Relaxed structures: BaTiO3/SrHfO3 on LaScO3(001)

Each layer is strained to the substrate's lattice, and an alloy is one ordered cell. In a superlattice, the layers' middles were held while the interfaces relaxed.

Bulk SrHfO3, strained in its (001) plane, started from a⁻a⁻c⁻ tilts (SrHfO3), relaxed in r2SCAN:
{"group": "C2/c", "cell": {"a": 10.051, "b": 5.733, "c": 5.733, "beta": 124.58}, "sites": [["Hf", "4c", 0.25, 0.25, 0], ["O", "4e", 0, 0.2871, 0.75], ["O", "8f", 0.2338, 0.0506, 0.6833], ["Sr", "4e", 0, 0.2559, 0.25]]}

A superlattice of the two layers (11 Ba, 13 Hf, 72 O, 13 Sr and 11 Ti atoms), relaxed in r2SCAN:
120
Lattice="5.733 0 0 0 5.733 0 0 0 48.4333" pbc="T T T"
O 4.359 1.407 0.005
Ba 2.863 0.039 1.982
O 2.813 2.833 2.013
Ba 5.726 2.914 1.982
O 0.056 5.709 1.968
Ti 0.008 0.146 3.928
O 4.34 1.369 3.933
O 4.258 4.236 3.937
O 1.398 1.376 3.969
Ti 2.856 3.013 3.972
O 1.467 4.242 3.972
O 2.872 2.843 5.942
O 5.727 5.713 5.943
Ba 2.87 0.03 5.952
Ba 5.729 2.893 5.952
Ti 0 0 7.906
O 1.433 1.433 7.906
O 4.3 1.433 7.907
Ti 2.866 2.866 7.906
O 1.433 4.3 7.906
O 4.3 4.3 7.907
O 0 0 9.883
Ba 2.867 0 9.883
Ba 0 2.866 9.883
O 2.866 2.866 9.883
Ti 0 0 11.86
O 1.433 1.433 11.86
O 4.3 1.433 11.86
Ti 2.866 2.866 11.86
O 1.433 4.3 11.86
O 4.3 4.3 11.86
O 0 0 13.836
Ba 2.866 0 13.836
Ba 0 2.867 13.836
O 2.867 2.867 13.836
Ti 0.142 0.001 15.819
O 1.365 1.396 15.817
O 4.235 1.472 15.829
Ti 3.005 2.869 15.823
O 1.368 4.338 15.812
O 4.236 4.262 15.826
Ba 2.92 0.002 17.788
Ba 0.059 2.87 17.792
O 2.797 2.872 17.787
O 5.709 5.726 17.801
O 4.248 1.476 19.728
Ti 0.137 0.008 19.781
O 1.393 1.377 19.821
Ti 3.019 2.869 19.774
O 4.214 4.284 19.762
O 1.381 4.351 19.838
Sr 2.935 0.037 21.648
O 5.545 0.012 21.706
O 2.929 2.801 21.711
Ba 0.036 2.887 21.71
O 1.721 4.576 23.576
O 1.202 1.669 23.748
Hf 2.857 2.858 23.816
Hf 0.034 5.713 23.811
O 4.087 1.209 23.969
O 4.536 4.07 24.015
Sr 2.88 5.608 25.819
O 0.32 0.02 25.862
Sr 5.724 2.727 25.865
O 2.551 2.98 25.862
O 4.073 1.204 27.623
O 4.538 4.061 27.672
Hf 2.876 2.873 27.915
Hf 5.726 5.73 27.914
O 1.211 1.656 28.159
O 1.656 4.521 28.193
Sr 2.841 0.152 29.957
O 3.242 2.772 29.962
Sr 0.027 3.015 29.954
O 5.356 5.661 29.963
O 1.219 1.648 31.722
O 1.648 4.515 31.722
Hf 0 0 32.008
Hf 2.866 2.866 32.008
O 4.085 1.218 32.295
O 4.514 4.085 32.295
O 0.379 0.083 34.062
Sr 5.706 2.716 34.062
O 2.487 2.949 34.062
Sr 2.893 5.583 34.062
O 4.085 1.218 35.828
O 4.514 4.085 35.828
Hf 0 0 36.115
Hf 2.866 2.866 36.115
O 1.219 1.648 36.401
O 1.648 4.515 36.401
Sr 2.84 0.15 38.168
O 3.246 2.784 38.168
Sr 0.027 3.017 38.168
O 5.354 5.65 38.168
O 1.217 1.648 39.939
O 1.649 4.516 39.935
Hf 2.87 2.866 40.211
Hf 5.73 5.732 40.217
O 4.081 1.213 40.501
O 4.519 4.078 40.499
O 0.356 0.072 42.274
Sr 5.708 2.715 42.281
O 2.506 2.949 42.261
Sr 2.889 5.581 42.277
O 4.053 1.18 44.088
O 4.543 4.054 44.106
Hf 2.847 2.852 44.303
Hf 0.017 5.723 44.324
O 1.157 1.703 44.544
O 1.7 4.564 44.559
O 3.131 2.793 46.345
Sr 2.871 0.068 46.427
Sr 5.712 2.938 46.424
O 5.499 5.705 46.406
O 1.402 1.385 48.23
O 1.39 4.327 48.22
Ti 5.693 0.036 48.329
Hf 2.861 2.896 48.363
O 4.321 4.353 48.425
